Relaxed point defects in NaSnCuBeS4 (I-4)

Each is one defect in a periodic cell, named by the atoms that it adds and removes. Nearby atoms may have rearranged, and its site needn't be the most stable one. Unless it was free, the lattice is the bulk crystal's, which may come from another functional.

Ni in place of one Cu atom (Be6Cu5Na6NiS24Sn6, charge +1, atomic moments summing to 1.8 μB), relaxed in r2SCAN:
48
Lattice="2.8049 -8.4148 -5.2265 2.8049 8.4148 -5.2265 8.4148 -2.8049 5.2265" pbc="T T T"
Na 5.621 0.007 -10.423
Cu 5.592 -2.819 -7.854
Be 8.414 0.003 -7.797
Ni 5.61 2.812 -7.693
S 4.19 -4.37 -6.772
S 7.007 -1.237 -6.782
S 4.217 1.194 -6.802
Na 8.42 -2.821 -5.256
Sn 5.614 -5.556 -5.237
Sn 11.227 -0.054 -5.24
Sn 5.646 -0.01 -5.214
Sn 5.569 5.639 -5.196
S 4.361 -6.945 -3.658
S 6.854 -4.195 -3.676
S 12.436 -4.215 -3.703
S 4.376 -1.385 -3.699
S 9.972 -1.41 -3.692
S 6.847 1.423 -3.699
S 4.359 4.186 -3.701
Be 5.644 -2.77 -2.65
Be 11.181 -2.839 -2.663
Cu 8.426 -5.61 -2.604
Cu 2.798 0.01 -2.608
Cu 8.407 0.013 -2.612
Be 5.598 2.799 -2.615
Be 11.223 2.799 -2.587
Cu 8.426 5.588 -2.608
S 9.83 -9.673 -1.551
S 4.197 -3.985 -1.556
S 7.015 4.015 -1.558
S 7.032 -7.194 -1.519
S 9.817 -4.03 -1.54
S 1.4 -1.566 -1.542
S 7.013 -1.567 -1.542
S 4.19 1.581 -1.522
S 9.826 1.569 -1.543
Na 5.621 -5.587 -0.02
Na 11.205 -5.6 -0.006
Sn 8.416 -2.8 -0.005
Na 5.604 -0.008 0
Na 11.198 -0.034 -0.018
Sn 8.411 2.791 -0.012
S 7.21 -4.232 1.525
S 4.019 -1.395 1.549
S 9.639 -1.404 1.543
S 7.182 1.396 1.536
S 9.681 -7.071 1.552
Be 8.408 -0.005 2.601

Ni in place of one Cu atom (Be6Cu5Na6NiS24Sn6, charge -1), loosely relaxed in r2SCAN:
48
Lattice="2.8049 -8.4148 -5.2265 2.8049 8.4148 -5.2265 8.4148 -2.8049 5.2265" pbc="T T T"
Na 5.612 0.043 -10.409
Cu 5.616 -2.803 -7.825
Be 8.368 0.039 -7.84
Ni 5.605 2.792 -7.81
S 4.225 -4.395 -6.769
S 7.003 -1.218 -6.756
S 4.242 1.281 -6.836
Na 8.408 -2.804 -5.251
Sn 5.58 -5.68 -5.207
Na 2.806 -2.861 -5.197
Sn 5.542 0.009 -5.246
Na 2.843 2.813 -5.246
S 6.832 -4.208 -3.719
S 12.44 -4.212 -3.688
S 4.375 -1.428 -3.663
S 9.996 -1.412 -3.709
S 6.836 1.382 -3.709
S 4.399 4.216 -3.685
S 4.309 -6.949 -3.592
Cu 8.412 -5.584 -2.618
Be 5.583 -2.853 -2.621
Be 11.239 -2.777 -2.618
Cu 2.798 -0.01 -2.6
Cu 8.411 -0.021 -2.627
Be 5.625 2.795 -2.643
Be 11.248 2.778 -2.607
S 7.009 -7.168 -1.567
S 4.151 -4.092 -1.609
S 4.237 1.571 -1.572
S 7.025 4.033 -1.552
S 9.822 -9.621 -1.527
S 9.852 -4.031 -1.522
S 1.375 -1.564 -1.504
S 7.003 -1.606 -1.538
S 9.81 1.57 -1.543
Sn 8.428 -8.351 0.023
Na 5.579 -5.599 -0.034
Sn 2.851 -2.839 -0.024
Sn 8.419 -2.817 -0.003
Na 5.609 -0.003 -0.001
Sn 8.42 2.796 -0.002
S 7.196 -4.224 1.534
S 9.642 -1.397 1.52
S 7.189 1.405 1.537
S 9.696 -7.067 1.639
S 4.006 -1.359 1.558
Cu 5.611 -2.773 2.615
Be 8.421 0.003 2.618

Ni in place of one Cu atom (Be6Cu5Na6NiS24Sn6, atomic moments summing to 0.9 μB), loosely relaxed in r2SCAN:
48
Lattice="2.8049 -8.4148 -5.2265 2.8049 8.4148 -5.2265 8.4148 -2.8049 5.2265" pbc="T T T"
Na 5.621 0.022 -10.385
Cu 5.599 -2.821 -7.845
Be 8.433 -0.017 -7.826
S 4.194 -4.377 -6.75
S 7.012 -1.236 -6.778
S 4.226 1.229 -6.842
Sn 5.605 0.011 -5.26
Sn 5.607 -5.608 -5.21
Na 2.787 -2.812 -5.182
Na 8.411 -2.806 -5.249
Sn 11.226 -0.015 -5.203
S 6.844 -4.193 -3.684
S 12.422 -4.228 -3.695
S 4.383 -1.367 -3.707
S 9.975 -1.413 -3.687
S 6.826 1.418 -3.713
S 4.369 4.196 -3.711
S 4.403 -6.983 -3.616
Ni 2.803 -5.595 -2.618
Cu 8.417 -5.602 -2.595
Be 5.613 -2.777 -2.644
Be 11.204 -2.819 -2.635
Cu 2.79 0.012 -2.614
Cu 8.398 0.018 -2.624
Be 5.596 2.803 -2.625
Be 11.2 2.818 -2.605
S 4.179 -4 -1.606
S 7.006 4.028 -1.551
S 9.828 -9.655 -1.519
S 7.033 -7.197 -1.524
S 9.825 -4.03 -1.518
S 7.009 -1.564 -1.548
S 1.375 -1.547 -1.533
S 4.192 1.583 -1.531
S 9.801 1.585 -1.543
Na 5.58 -5.591 -0.062
Na 11.221 -0.019 -0.052
Sn 2.783 -2.802 -0.024
Sn 8.397 -2.804 -0.002
Na 5.598 -0.003 -0.007
Sn 8.385 2.787 -0.004
S 7.172 -4.218 1.517
S 4.027 -1.419 1.525
S 9.632 -1.391 1.524
S 7.174 1.391 1.549
S 9.628 -7.029 1.594
Cu 5.616 -2.804 2.617
Be 8.409 -0.005 2.619
